Relaxed surfaces of CsTe4Ni20W4Cu4 (P4/mmm)

Miller indices refer to the conventional cell with roughly a = 5.1 Å, c = 19.2 Å. A slab's termination, or an adsorbate's site, needn't be the most stable one. Unless it was free, the lattice is the bulk crystal's, which may come from another functional.

A (001) slab (2 Cs, 8 Cu, 40 Ni, 8 Te and 8 W atoms), relaxed in r2SCAN+rVV10:
66
Lattice="7.2424 0 0 0 7.2424 0 0 0 35.8362" pbc="T T F"
Cs 0 0 8.507
Te 1.84 1.84 10.987
Te 5.403 1.84 10.987
Te 1.84 5.403 10.987
Te 5.403 5.403 10.987
Ni 1.809 0 12.731
Ni 5.434 0 12.731
Ni 0 1.809 12.731
Ni 0 5.434 12.731
Ni 3.621 1.81 12.758
Ni 1.81 3.621 12.758
Ni 5.432 3.621 12.758
Ni 3.621 5.432 12.758
W 0 0 14.494
W 3.621 0 14.499
Ni 1.808 1.808 14.49
Ni 5.434 1.808 14.49
W 0 3.621 14.499
W 3.621 3.621 14.515
Ni 1.808 5.434 14.49
Ni 5.434 5.434 14.49
Ni 1.809 0 16.204
Ni 5.433 0 16.204
Ni 0 1.809 16.204
Ni 3.621 1.808 16.208
Ni 1.808 3.621 16.208
Ni 5.434 3.621 16.208
Ni 0 5.433 16.204
Ni 3.621 5.434 16.208
Cu 0 0 17.918
Cu 3.621 0 17.918
Cu 1.811 1.811 17.918
Cu 5.432 1.811 17.918
Cu 0 3.621 17.918
Cu 3.621 3.621 17.918
Cu 1.811 5.432 17.918
Cu 5.432 5.432 17.918
Ni 1.813 0 19.628
Ni 5.429 0 19.628
Ni 0 1.813 19.628
Ni 3.621 1.812 19.632
Ni 1.812 3.621 19.632
Ni 5.431 3.621 19.632
Ni 0 5.429 19.628
Ni 3.621 5.431 19.632
W 0 0 21.322
W 3.621 0 21.337
Ni 1.813 1.813 21.346
Ni 5.429 1.813 21.346
W 0 3.621 21.337
W 3.621 3.621 21.343
Ni 1.813 5.429 21.346
Ni 5.429 5.429 21.346
Ni 1.811 0 23.078
Ni 5.431 0 23.078
Ni 0 1.811 23.078
Ni 3.621 1.813 23.105
Ni 1.813 3.621 23.105
Ni 5.43 3.621 23.105
Ni 0 5.431 23.078
Ni 3.621 5.43 23.105
Te 1.781 1.781 24.849
Te 5.461 1.781 24.849
Te 1.781 5.461 24.849
Te 5.461 5.461 24.849
Cs 3.621 3.621 27.329

A (211) slab (5 Cs, 20 Cu, 100 Ni, 20 Te and 20 W atoms), relaxed in r2SCAN+rVV10 with the first 66 atoms held:
165
Lattice="11.4512 0 0 -4.5805 19.5905 0 0 0 28.9627" pbc="T T F"
W 1.145 4.335 12.376
Ni 6.871 4.337 12.376
Te -1.145 13.512 12.449
Ni 0.573 18.761 12.406
Ni 6.299 18.761 12.407
Ni 2.864 6.139 12.74
Ni 8.589 6.139 12.739
Cu 1.145 0.937 12.776
Cu 6.871 0.937 12.776
Cs 4.58 10.732 12.776
Ni 0.572 15.326 12.812
Ni 6.297 15.326 12.811
Ni 2.862 2.704 13.144
Ni 8.588 2.704 13.145
Te -1.145 7.953 13.103
W -3.435 17.129 13.176
Ni 2.29 17.128 13.176
W 4.58 4.462 13.514
Ni 10.306 4.471 13.513
Ni -1.719 18.895 13.544
Ni 4.008 18.895 13.545
Te 2.29 13.646 13.586
Cu 4.58 1.071 13.913
Cu 10.306 1.071 13.913
Ni 0.572 6.273 13.878
Ni 6.297 6.273 13.877
Ni -1.717 15.46 13.949
Ni 4.008 15.459 13.948
Te 2.29 8.087 14.24
Ni 0.573 2.837 14.281
Ni 6.299 2.837 14.282
W 0 17.271 14.312
Ni 5.726 17.262 14.313
Ni 2.29 4.604 14.65
W 8.016 4.603 14.65
Te 5.726 13.78 14.723
Ni -4.008 19.029 14.681
Ni 1.719 19.029 14.682
Ni 4.008 6.407 15.014
Ni 9.734 6.407 15.015
Cu 2.29 1.205 15.05
Cu 8.016 1.205 15.05
Cs 0 11 15.05
Ni 1.717 15.593 15.086
Ni 7.443 15.594 15.087
Ni 4.008 2.971 15.42
Ni 9.733 2.971 15.419
Te 5.726 8.22 15.377
Ni -2.29 17.396 15.45
W 3.435 17.397 15.45
W 0 4.729 15.788
Ni 5.726 4.738 15.787
Ni -0.573 19.163 15.82
Ni 5.152 19.163 15.819
Te -2.29 13.914 15.86
Cu 0 1.339 16.188
Cu 5.726 1.339 16.188
Ni 1.717 6.541 16.151
Ni 7.443 6.541 16.153
Ni -0.572 15.727 16.222
Ni 5.154 15.727 16.224
Te 9.161 8.354 16.515
Ni 1.719 3.105 16.556
Ni 7.444 3.105 16.555
Ni 1.145 17.53 16.588
W 6.871 17.538 16.587
Te 6.407 5.563 7.938
Ni 4.621 3.617 7.973
Te 0.433 5.372 8.12
Ni 6.25 1.997 8.712
Ni 0.04 16.709 8.764
Ni 7.897 3.775 9.006
W 2.494 3.805 9.092
Ni 1.684 18.486 9.095
Te 1.829 14.792 9.245
Ni 9.687 5.374 9.275
Ni 4.091 5.6 9.318
Cu 2.178 0.519 9.352
Cs -1.49 8.733 9.372
Te 7.31 14.984 9.422
Cu 8.043 0.535 9.46
Ni 3.982 2.088 9.756
Ni 9.703 2.322 9.816
Ni 3.341 16.795 9.823
W -2.091 16.801 9.893
W 5.698 3.857 10.094
Ni -0.602 18.645 10.103
Ni 0.053 3.985 10.181
Ni 5.118 18.474 10.222
Ni 1.722 5.787 10.39
Ni 7.431 5.773 10.37
Cu 0.008 0.675 10.537
Cu 5.746 0.66 10.574
Te 3.359 7.626 10.601
Ni -0.494 15.113 10.567
Ni 5.091 15.233 10.551
Ni 1.747 2.385 10.875
Ni 7.459 2.382 10.929
W 1.131 17.004 10.859
Ni 6.908 16.901 10.978
W 9.149 4.154 11.194
Ni 3.43 4.215 11.286
Ni -2.847 18.646 11.253
Ni 2.889 18.663 11.311
Cu 9.214 0.804 11.648
Ni -0.583 5.947 11.581
Ni 5.146 5.975 11.586
Cu 3.425 0.791 11.691
Ni -2.834 15.204 11.656
Ni 2.837 15.196 11.654
Te 6.924 7.749 11.775
Ni -0.549 2.579 12.038
W 4.575 16.997 11.988
Ni 5.147 2.549 12.055
Ni -1.149 16.981 12.094
Ni 9.159 4.883 16.849
Ni -2.866 19.313 16.887
Ni 2.852 19.351 16.897
W 3.466 4.851 16.986
Cu 9.153 1.485 17.227
Te 1.082 14.169 17.218
Ni 5.164 6.646 17.324
Cu 3.359 1.499 17.362
Ni -0.615 6.67 17.388
Ni 2.843 15.972 17.426
Ni -2.857 15.882 17.473
Ni -0.589 3.182 17.648
Ni 5.169 3.171 17.655
Ni 4.578 17.686 17.671
Cs 6.839 11.342 17.78
W -1.13 17.739 17.784
Ni 1.101 4.947 17.928
Ni 0.571 19.535 18
Ni 6.289 19.519 18.023
W 6.888 4.845 18.108
Te 1.248 8.237 18.242
Ni 8.509 6.691 18.43
Cu 1.17 1.647 18.524
Te 4.499 14.353 18.462
Cu 6.809 1.639 18.608
Ni 2.866 6.429 18.609
Ni 0.578 16.178 18.644
Ni 8.614 3.252 18.727
Ni 6.249 16.121 18.671
Ni -3.487 17.897 18.719
Ni 2.838 3.481 18.831
W 2.284 18.093 18.867
Ni 8.621 0.137 19.076
W 10.186 4.992 19.071
Ni 4.695 4.969 19.161
Ni -1.769 19.531 19.221
Cu 4.473 1.736 19.5
Cu 10.387 1.773 19.666
Ni 0.547 6.316 19.698
Te 6.186 6.966 19.692
Ni 3.891 16.45 19.734
Ni 0.542 3.673 19.818
Ni -1.707 16.683 19.79
Te -3.305 14.818 19.869
W 5.631 18.171 19.869
Ni 0.092 18.275 19.948
Ni 0.575 0.009 20.264
Cs 1.558 12.922 20.643
Ni 7.441 17.045 20.806
Te 1.597 16.609 21.068

A (210) slab (5 Cs, 20 Cu, 100 Ni, 20 Te and 20 W atoms), relaxed in r2SCAN+rVV10 with the first 58 atoms held:
165
Lattice="11.4512 0 0 0 19.4562 0 0 0 27.8324" pbc="T T F"
Cu 1.145 0 12.198
Cu 6.871 0 12.198
W 1.145 3.422 12.198
Ni 6.871 3.423 12.198
Te 6.871 6.929 12.198
Te 6.871 12.527 12.198
W 1.145 16.034 12.198
Ni 6.871 16.033 12.198
Ni 2.862 1.711 12.77
Ni 8.588 1.711 12.772
Ni 2.864 5.17 12.771
Ni 8.589 5.17 12.77
Ni 2.864 14.286 12.771
Ni 8.589 14.286 12.77
Ni 2.862 17.745 12.77
Ni 8.588 17.745 12.772
Cu 4.58 0 13.343
Cu 10.306 0 13.343
W 4.58 3.414 13.343
Ni 10.306 3.423 13.343
Te 10.306 6.929 13.343
Cs 4.58 9.728 13.343
Te 10.306 12.527 13.343
W 4.58 16.042 13.343
Ni 10.306 16.033 13.343
Ni 0.573 1.711 13.915
Ni 6.299 1.711 13.916
Ni 0.572 5.17 13.917
Ni 6.297 5.17 13.916
Ni 0.572 14.286 13.917
Ni 6.297 14.286 13.916
Ni 0.573 17.745 13.915
Ni 6.299 17.745 13.916
Cu 2.29 0 14.488
Cu 8.016 0 14.488
Ni 2.29 3.423 14.488
W 8.016 3.422 14.488
Te 2.29 6.929 14.488
Te 2.29 12.527 14.488
Ni 2.29 16.033 14.488
W 8.016 16.034 14.488
Ni 4.008 1.711 15.062
Ni 9.733 1.711 15.061
Ni 4.008 5.17 15.06
Ni 9.734 5.17 15.061
Ni 4.008 14.286 15.06
Ni 9.734 14.286 15.061
Ni 4.008 17.745 15.062
Ni 9.733 17.745 15.061
Cu 0 0 15.634
Cu 5.726 0 15.634
W 0 3.414 15.634
Ni 5.726 3.423 15.634
Te 5.726 6.929 15.634
Cs 0 9.728 15.634
Te 5.726 12.527 15.634
W 0 16.042 15.634
Ni 5.726 16.033 15.634
Te 6.461 5.068 8.024
Te 6.461 14.388 8.024
Ni 0.573 4.429 8.082
Ni 0.573 15.027 8.082
Ni 0.577 1.823 8.316
Ni 0.577 17.633 8.316
Cs 2.263 9.728 8.498
Cu 2.221 0 8.706
Ni 7.924 3.178 8.812
Ni 7.924 16.278 8.812
Cu 8.125 0 8.867
W 2.39 3.208 8.88
W 2.39 16.248 8.88
Ni 9.717 4.729 9.169
Te 11.351 6.566 9.237
Te 11.351 12.89 9.237
Ni 9.717 14.727 9.169
Ni 4.116 4.922 9.252
Ni 4.116 14.534 9.252
Ni 9.77 1.771 9.352
Ni 9.77 17.685 9.352
Ni 3.992 1.571 9.476
Ni 3.992 17.885 9.476
Cu 5.794 0 9.758
Cu 11.429 0 9.865
W 5.741 3.196 9.891
W 5.741 16.26 9.891
Ni 0.041 3.331 10.043
Ni 0.041 16.126 10.043
Ni 1.764 5.095 10.315
Ni 1.764 14.361 10.315
Ni 7.445 5.106 10.431
Ni 7.445 14.35 10.431
Ni 1.73 1.636 10.543
Ni 7.444 1.617 10.549
Ni 1.73 17.82 10.543
Ni 7.444 17.839 10.549
Cs 9.199 9.728 10.649
Te 3.497 6.836 10.768
Te 3.497 12.62 10.768
Cu 9.243 0 11.023
W 9.141 3.382 10.994
W 9.141 16.074 10.994
Ni 3.441 3.413 11.115
Ni 3.441 16.044 11.115
Cu 3.443 0 11.152
Ni 10.878 5.183 11.523
Ni 10.878 14.273 11.523
Ni 5.174 5.111 11.599
Ni 5.174 14.345 11.599
Ni 5.17 1.659 11.673
Ni 10.882 1.701 11.693
Ni 5.17 17.797 11.673
Ni 10.882 17.755 11.693
Ni 1.697 1.722 16.179
Ni 7.446 1.695 16.16
Ni 1.719 5.14 16.216
Ni 7.455 5.168 16.192
Ni 1.719 14.316 16.216
Ni 7.455 14.288 16.192
Ni 1.697 17.734 16.179
Ni 7.446 17.761 16.16
Cu 9.17 0 16.726
Ni 9.163 3.437 16.726
Ni 9.163 16.019 16.726
Cu 3.376 0 16.763
W 3.445 3.407 16.826
W 3.445 16.049 16.826
Te 9.215 6.95 17
Te 9.215 12.506 17
Ni 5.13 1.669 17.297
Ni 5.13 17.788 17.297
Ni 10.856 1.677 17.361
Ni 10.863 5.124 17.403
Ni 5.182 5.159 17.371
Ni 5.182 14.297 17.371
Ni 10.863 14.332 17.403
Ni 10.856 17.779 17.361
Cu 6.851 0 17.846
Ni 1.111 3.362 17.848
Ni 1.111 16.094 17.848
Cu 1.136 0 17.881
W 6.886 3.253 17.936
W 6.886 16.204 17.936
Cs 6.723 9.728 18.331
Ni 2.899 1.731 18.4
Ni 2.899 17.725 18.4
Ni 8.61 1.536 18.492
Ni 2.923 4.975 18.468
Ni 8.506 5.078 18.492
Ni 8.506 14.378 18.492
Ni 2.923 14.481 18.468
Ni 8.61 17.92 18.492
W 10.108 3.327 18.942
W 10.108 16.13 18.942
Cu 4.554 0 18.962
Ni 4.679 3.343 18.999
Ni 4.679 16.113 18.999
Cu 10.408 0 19.077
Ni 6.328 1.576 19.52
Ni 6.328 17.88 19.52
Te 0.723 5.032 19.661
Te 0.723 14.424 19.661
Te 6.184 5.261 19.81
Te 6.184 14.195 19.81
Ni 7.968 3.28 20.064
Ni 7.968 16.176 20.064

A (214) slab (5 Cs, 20 Cu, 100 Ni, 20 Te and 20 W atoms), relaxed in r2SCAN+rVV10 with the first 72 atoms held:
165
Lattice="11.4512 0 0 4.5805 21.505 0 0 0 28.2687" pbc="T T F"
Cu 6.871 5.854 11.947
Cu 12.596 5.854 11.947
Cs 9.161 16.606 11.947
Te 11.451 13.586 12.103
Ni 5.152 4.061 12.158
Ni 10.878 4.062 12.159
Ni 4.007 11.751 12.334
Ni 9.733 11.751 12.335
W 3.435 2.27 12.368
Ni 9.161 2.269 12.369
Ni 1.717 0.444 12.595
Ni 7.443 0.444 12.596
W 2.29 9.918 12.564
Ni 8.016 9.926 12.561
Ni 6.298 8.134 12.773
Ni 12.023 8.134 12.772
Te 10.306 20.114 12.827
Cu 4.58 6.342 12.983
Cu 10.306 6.342 12.983
Te 3.435 14.074 13.139
Ni 2.863 4.549 13.193
Ni 8.589 4.55 13.194
Ni 1.145 2.757 13.405
W 6.871 2.765 13.401
Ni 7.444 12.239 13.371
Ni 13.169 12.239 13.37
Ni 5.154 0.932 13.632
Ni 10.879 0.932 13.631
W 5.726 10.413 13.597
Ni 11.451 10.414 13.597
Ni 4.009 8.622 13.808
Ni 9.734 8.621 13.807
Te 13.741 20.602 13.863
Cu 2.29 6.829 14.019
Cu 8.016 6.829 14.019
Cs 4.58 17.582 14.019
Ni 6.298 5.038 14.231
Ni 12.023 5.037 14.23
Te 6.871 14.562 14.175
Ni 4.58 3.245 14.441
W 10.306 3.246 14.44
Ni 5.153 12.727 14.407
Ni 10.878 12.727 14.406
Ni 3.435 10.902 14.633
W 9.161 10.894 14.637
Ni 2.862 1.42 14.668
Ni 8.587 1.42 14.667
Ni 7.442 9.109 14.844
Ni 13.169 9.11 14.845
Te 5.726 21.09 14.899
Cu 5.726 7.317 15.055
Cu 11.451 7.317 15.055
Te 10.306 15.05 15.211
Ni 4.009 5.525 15.266
Ni 9.734 5.525 15.265
Ni 2.864 13.215 15.443
Ni 8.589 13.214 15.442
W 2.29 3.74 15.473
Ni 8.016 3.732 15.477
Ni 0.573 1.908 15.704
Ni 6.298 1.907 15.703
Ni 6.871 11.39 15.669
W 12.596 11.388 15.669
Te 4.58 0.072 15.935
Ni 5.153 9.597 15.879
Ni 10.88 9.597 15.88
Cu 3.435 7.805 16.091
Cu 9.161 7.805 16.091
Cs 11.451 18.557 16.091
Te 13.741 15.537 16.247
Ni 1.717 6.013 16.303
Ni 7.442 6.013 16.302
Ni 13.104 9.539 8.21
W 11.593 7.817 8.651
Te 12.437 11.87 8.734
Ni 10.838 10.055 9.177
Ni 5.101 9.627 9.294
Te 13.371 20.568 9.422
W 3.15 8.192 9.463
Ni 9.226 8.35 9.498
Te 4.737 12.072 9.611
Cs 14.013 15.082 9.614
Cu 11.363 4.785 9.807
Ni 1.637 6.441 9.772
Ni 7.429 6.666 9.763
Te 7.197 20.483 9.869
Cu 5.735 4.924 9.971
Ni 3.991 3.088 10.242
Ni 9.685 3.117 10.194
Ni 2.836 10.598 10.176
Ni 8.626 10.619 10.16
Ni 2.258 1.369 10.391
W 8.041 1.394 10.414
Ni 5.143 7.272 10.524
W 7.012 8.835 10.531
Ni 12.555 8.91 10.599
Ni 11.005 21.097 10.569
Ni 4.958 21.199 10.58
Cu 3.512 5.398 10.813
Ni 10.872 7.061 10.761
Cu 9.154 5.372 10.867
Te 8.064 12.928 10.869
Ni 1.724 3.645 11.094
Ni 7.437 3.631 11.108
Ni 6.337 11.151 11.239
Ni 12.014 11.235 11.244
W 11.497 1.886 11.262
Ni 5.797 1.818 11.356
Ni 4.101 0.051 11.543
W 10.254 9.386 11.477
Ni 9.73 0.031 11.592
Ni 4.55 9.44 11.599
Ni 2.88 7.623 11.763
Ni 8.62 7.591 11.792
Ni 11.467 4.222 16.485
W 5.728 4.253 16.533
Ni 6.291 13.689 16.454
Ni 12.03 13.695 16.46
Ni 10.349 11.881 16.616
Ni 4.002 2.413 16.815
Ni 9.719 2.469 16.774
W 4.566 11.886 16.768
Ni 2.88 10.064 16.873
Ni 8.592 10.071 16.873
Cu 6.873 8.321 17.074
Cu 12.604 8.331 17.111
Te 7.951 0.74 17.165
Ni 5.121 6.56 17.303
Ni 10.873 6.581 17.274
Ni 3.997 14.165 17.449
Ni 3.429 4.739 17.461
Ni 9.737 14.036 17.501
W 9.202 4.825 17.623
Ni 13.729 12.302 17.625
W 7.978 12.312 17.724
Ni 7.455 3.051 17.837
Ni 1.703 2.99 17.864
Ni 12.02 10.617 17.884
Ni 6.306 10.531 17.951
Te 11.394 1.245 18.171
Cu 10.305 8.81 18.196
Ni 8.613 7.069 18.337
Cu 4.578 8.753 18.284
Ni 7.484 14.558 18.427
Te 9.211 16.266 18.398
Ni 6.839 5.269 18.488
Ni 2.883 6.919 18.481
Cs 6.891 19.475 18.514
W 12.459 5.304 18.563
Ni 5.756 12.795 18.669
Ni 5.187 3.571 18.841
Ni 9.755 11.172 18.754
Ni 10.789 3.528 18.929
Ni 4.024 11.02 18.862
Cu 2.313 9.263 19.053
Cu 8.097 9.403 19.146
Ni 12.084 7.521 19.268
Ni 6.441 7.586 19.262
Te 5.253 15.083 19.344
Te 3.476 1.916 19.377
W 4.768 5.835 19.525
Ni 10.368 5.822 19.556
Ni 2.901 4.323 19.74
Ni 8.553 4.376 19.855
Te 6.998 6.055 21.122

A (214) slab (5 Cs, 20 Cu, 100 Ni, 20 Te and 20 W atoms), relaxed in r2SCAN+rVV10 with the first 74 atoms held:
165
Lattice="11.4512 0 0 4.5805 21.505 0 0 0 29.0733" pbc="T T F"
Ni 4.007 11.751 12.334
Ni 9.733 11.751 12.335
W 3.435 2.27 12.368
Ni 9.161 2.269 12.369
Ni 1.717 0.444 12.595
Ni 7.443 0.444 12.596
W 2.29 9.918 12.564
Ni 8.016 9.926 12.561
Ni 6.298 8.134 12.773
Ni 12.023 8.134 12.772
Te 10.306 20.114 12.827
Cu 4.58 6.342 12.983
Cu 10.306 6.342 12.983
Te 3.435 14.074 13.139
Ni 2.863 4.549 13.193
Ni 8.589 4.55 13.194
Ni 1.145 2.757 13.405
W 6.871 2.765 13.401
Ni 7.444 12.239 13.371
Ni 13.169 12.239 13.37
Ni 5.154 0.932 13.632
Ni 10.879 0.932 13.631
W 5.726 10.413 13.597
Ni 11.451 10.414 13.597
Ni 4.009 8.622 13.808
Ni 9.734 8.621 13.807
Te 13.741 20.602 13.863
Cu 2.29 6.829 14.019
Cu 8.016 6.829 14.019
Cs 4.58 17.582 14.019
Ni 6.298 5.038 14.231
Ni 12.023 5.037 14.23
Te 6.871 14.562 14.175
Ni 4.58 3.245 14.441
W 10.306 3.246 14.44
Ni 5.153 12.727 14.407
Ni 10.878 12.727 14.406
Ni 3.435 10.902 14.633
W 9.161 10.894 14.637
Ni 2.862 1.42 14.668
Ni 8.587 1.42 14.667
Ni 7.442 9.109 14.844
Ni 13.169 9.11 14.845
Te 5.726 21.09 14.899
Cu 5.726 7.317 15.055
Cu 11.451 7.317 15.055
Te 10.306 15.05 15.211
Ni 4.009 5.525 15.266
Ni 9.734 5.525 15.265
Ni 2.864 13.215 15.443
Ni 8.589 13.214 15.442
W 2.29 3.74 15.473
Ni 8.016 3.732 15.477
Ni 0.573 1.908 15.704
Ni 6.298 1.907 15.703
Ni 6.871 11.39 15.669
W 12.596 11.388 15.669
Te 4.58 0.072 15.935
Ni 5.153 9.597 15.879
Ni 10.88 9.597 15.88
Cu 3.435 7.805 16.091
Cu 9.161 7.805 16.091
Cs 11.451 18.557 16.091
Te 13.741 15.537 16.247
Ni 1.717 6.013 16.303
Ni 7.442 6.013 16.302
W 5.726 4.221 16.513
Ni 11.451 4.22 16.513
Ni 6.297 13.702 16.478
Ni 12.023 13.703 16.479
Ni 4.007 2.395 16.739
Ni 9.733 2.396 16.74
W 4.58 11.869 16.709
Ni 10.306 11.877 16.705
Ni 13.112 9.531 8.222
W 11.591 7.82 8.666
Te 12.468 11.878 8.757
Ni 10.846 10.065 9.183
Ni 5.079 9.624 9.307
W 3.128 8.144 9.472
Ni 9.224 8.353 9.494
Te 7.446 20.801 9.502
Te 4.711 12.088 9.653
Cs 13.971 15.361 9.699
Ni 1.583 6.398 9.807
Ni 7.439 6.675 9.78
Cu 11.311 4.726 9.895
Cu 5.719 4.931 10.012
Ni 2.835 10.577 10.182
Ni 8.628 10.628 10.163
Ni 3.99 3.157 10.252
Ni 2.268 1.444 10.416
Ni 5.148 7.28 10.528
W 7.008 8.847 10.53
Ni 5.202 21.136 10.542
Ni 12.551 8.903 10.606
Te 15.064 19.29 10.591
Cu 3.491 5.416 10.832
Ni 10.858 7.036 10.764
Cu 9.145 5.324 10.943
Te 8.064 12.943 10.886
Ni 1.692 3.662 11.125
Ni 7.414 3.577 11.224
Ni 6.341 11.155 11.239
Ni 12.017 11.226 11.248
Cs 7.859 17.581 11.327
W 11.513 1.81 11.411
Ni 5.726 1.861 11.459
W 10.251 9.379 11.469
Ni 4.038 0.023 11.573
Ni 9.859 -0.002 11.589
Ni 4.549 9.441 11.606
Ni 2.873 7.622 11.776
Ni 8.613 7.59 11.792
Cu 12.587 5.83 12.034
Cu 6.855 5.856 11.954
Te 11.433 13.553 12.098
Ni 5.143 4.093 12.203
Ni 10.861 4.06 12.164
Ni 8.559 10.044 16.893
Ni 2.875 10.054 16.877
Te 7.998 0.652 17.048
Cu 6.815 8.291 17.132
Cu 12.56 8.358 17.101
Ni 5.122 6.517 17.319
Ni 10.892 6.523 17.264
Ni 3.994 14.153 17.437
Ni 3.452 4.693 17.477
Ni 9.728 14.058 17.499
W 9.204 4.758 17.594
Ni 13.742 12.297 17.614
W 7.979 12.315 17.736
Ni 1.689 2.944 17.811
Ni 7.441 2.951 17.887
Ni 12.007 10.647 17.898
Ni 6.308 10.536 17.951
Cu 10.331 8.832 18.107
Te 11.374 1.212 18.198
Ni 2.821 7.093 18.304
Ni 8.591 7.07 18.257
Cu 4.599 8.772 18.325
Ni 6.878 5.249 18.478
Ni 7.492 14.551 18.462
Te 9.255 16.233 18.504
Cs 6.602 18.987 18.499
W 1.18 5.317 18.64
Ni 5.745 12.785 18.657
Ni 4.033 11.038 18.832
Ni 9.679 11.059 18.814
Ni 10.894 3.547 18.874
Ni 5.148 3.554 18.913
Cu 2.269 9.323 19.076
Te 3.428 1.709 19.158
Cu 8.006 9.269 19.239
Ni 12.059 7.527 19.294
Te 5.241 15.074 19.341
Ni 6.287 7.367 19.422
W 4.343 5.808 19.481
Ni 10.385 5.779 19.549
Ni 2.818 4.027 19.809
Ni 8.656 4.14 19.916
Ni 9.85 8.023 20.269
W 8.21 6.418 20.416
Te 6.888 2.561 20.474
Ni 6.283 4.997 20.745

A (212) slab (5 Cs, 20 Cu, 100 Ni, 20 Te and 20 W atoms), relaxed in r2SCAN+rVV10 with the first 71 atoms held:
165
Lattice="11.4512 0 0 2.2902 19.9881 0 0 0 28.9389" pbc="T T F"
Cu 5.726 2.624 12.162
Cu 11.451 2.624 12.162
Cs 6.871 12.618 12.162
Ni 1.719 4.421 12.328
Ni 7.444 4.421 12.327
W 3.435 6.217 12.493
Ni 9.161 6.219 12.493
Ni 5.154 8.051 12.65
Ni 10.879 8.05 12.649
Te 4.58 15.605 12.636
Te 1.145 9.894 12.804
Ni 6.298 17.448 12.789
Ni 12.025 17.448 12.79
W 2.29 19.289 12.945
Ni 8.016 19.28 12.947
Ni 1.719 1.09 13.112
Ni 7.444 1.089 13.111
Cu 3.435 2.887 13.277
Cu 9.161 2.887 13.277
Ni 5.152 4.683 13.442
Ni 10.878 4.684 13.443
Ni 1.145 6.481 13.607
W 6.871 6.472 13.609
Ni 2.862 8.313 13.765
Ni 8.587 8.313 13.764
Te 8.016 15.867 13.75
Te 4.58 10.156 13.918
Ni 4.007 17.711 13.904
Ni 9.733 17.711 13.905
W 5.726 19.544 14.061
Ni 11.451 19.543 14.061
Ni 5.152 1.352 14.226
Ni 10.878 1.352 14.227
Cu 1.145 3.149 14.392
Cu 6.871 3.149 14.392
Cs 2.29 13.143 14.392
Ni 2.863 4.946 14.556
Ni 8.589 4.946 14.557
Ni 4.58 6.743 14.722
W 10.306 6.742 14.722
Ni 6.298 8.575 14.878
Ni 12.025 8.576 14.879
Te 11.451 16.13 14.865
Te 8.016 10.419 15.033
Ni 7.444 17.973 15.019
Ni 13.169 17.973 15.018
Ni 3.435 19.805 15.176
W 9.161 19.814 15.174
Ni 2.863 1.614 15.34
Ni 8.589 1.615 15.341
Cu 4.58 3.411 15.506
Cu 10.306 3.411 15.506
Ni 6.298 5.209 15.672
Ni 12.023 5.208 15.671
W 2.29 6.997 15.839
Ni 8.016 7.006 15.836
Ni 4.007 8.838 15.993
Ni 9.733 8.838 15.994
Te 3.435 16.392 15.98
Te 11.451 10.681 16.148
Ni 5.153 18.236 16.135
Ni 10.878 18.235 16.134
Ni 4.58 0.079 16.291
W 10.306 0.081 16.29
Ni 0.572 1.877 16.455
Ni 6.298 1.877 16.457
Cu 2.29 3.674 16.621
Cu 8.016 3.674 16.621
Cs 9.161 13.668 16.621
Ni 4.009 5.471 16.786
Ni 9.734 5.471 16.785
Te 8.701 6.862 7.88
Ni 6.913 4.95 8.174
Ni 2.834 6.148 8.196
Te 2.269 8.492 8.841
Cu 6.786 1.769 8.927
Ni 8.561 3.448 9.109
Ni 2.869 3.766 9.073
Ni 10.201 5.235 9.177
W 4.709 5.252 9.229
Ni 12.003 6.789 9.223
Ni 6.394 7.089 9.243
Cs 11.564 11.356 9.322
Te 7.583 16.618 9.384
Ni 9.102 18.633 9.696
Te 12.987 16.544 9.802
Ni 8.562 0.354 9.858
Cu 4.469 2.058 9.87
Ni 2.835 0.257 9.972
Cu 10.367 2.078 10.016
Ni 6.275 3.742 10.147
Ni 0.578 3.944 10.08
W 8.018 5.502 10.248
Ni 4.06 7.391 10.287
Ni 9.72 7.391 10.304
Ni 2.323 5.639 10.396
Te 5.755 9.224 10.36
Ni 10.754 17.04 10.645
Ni 5.256 17.119 10.605
W 6.879 18.888 10.743
Ni 12.595 18.793 10.786
Ni 6.254 0.634 10.92
Ni 0.591 0.538 10.962
Cu 2.248 2.372 11.021
Cu 8.044 2.33 11.102
Ni 4.033 4.113 11.256
Ni 9.752 4.112 11.268
W 11.436 5.901 11.317
Ni 5.726 5.95 11.419
Ni 1.723 7.772 11.419
Ni 7.447 7.721 11.508
Te 9.201 9.519 11.506
Ni 8.585 17.194 11.697
Ni 2.941 17.259 11.691
W 10.333 19.056 11.766
Ni 4.586 19.034 11.925
Ni 9.761 0.824 12.031
Ni 4.001 0.888 12.041
Ni 11.459 7.28 16.865
W 5.736 7.268 17.001
Ni 1.686 9.09 17.145
Ni 7.456 9.111 17.102
Te 6.824 16.766 17.304
Ni 2.863 18.511 17.334
Ni 8.581 18.567 17.286
Ni 8.031 0.351 17.392
W 2.322 0.374 17.465
Ni 3.994 2.163 17.537
Ni 9.701 2.18 17.541
Cu 11.452 3.938 17.631
Cu 5.722 3.951 17.752
Ni 1.705 5.711 17.908
Ni 7.451 5.689 17.872
Ni 3.389 7.482 18.006
W 9.197 7.357 18.171
Ni 5.201 9.21 18.201
Ni 10.791 9.234 18.202
Ni 11.45 0.673 18.432
Te 10.268 17.08 18.412
W 5.767 0.773 18.545
Ni 6.324 18.905 18.492
Ni 12.005 18.883 18.464
Ni 1.734 2.491 18.63
Ni 7.47 2.507 18.645
Cu 3.435 4.235 18.815
Ni 5.238 5.996 18.904
Cu 9.051 4.291 18.982
Ni 10.908 5.839 18.951
W 0.938 7.665 19.025
Ni 6.958 7.709 19.083
Te 3 9.566 19.347
Cs 4.585 14.564 19.317
Te 8.463 9.72 19.403
Ni 10.866 2.834 19.606
Ni 9.733 19.201 19.553
Ni 4.008 19.252 19.577
Ni 3.375 1.023 19.671
W 9.17 1.083 19.663
Ni 5.179 2.728 19.71
Te 2.356 17.417 19.688
Cu 1.193 4.46 19.966
W 0.935 1.357 20.534
Ni 6.905 1.303 20.626
Ni 13.13 19.609 20.598
Te 7.352 19.45 20.894
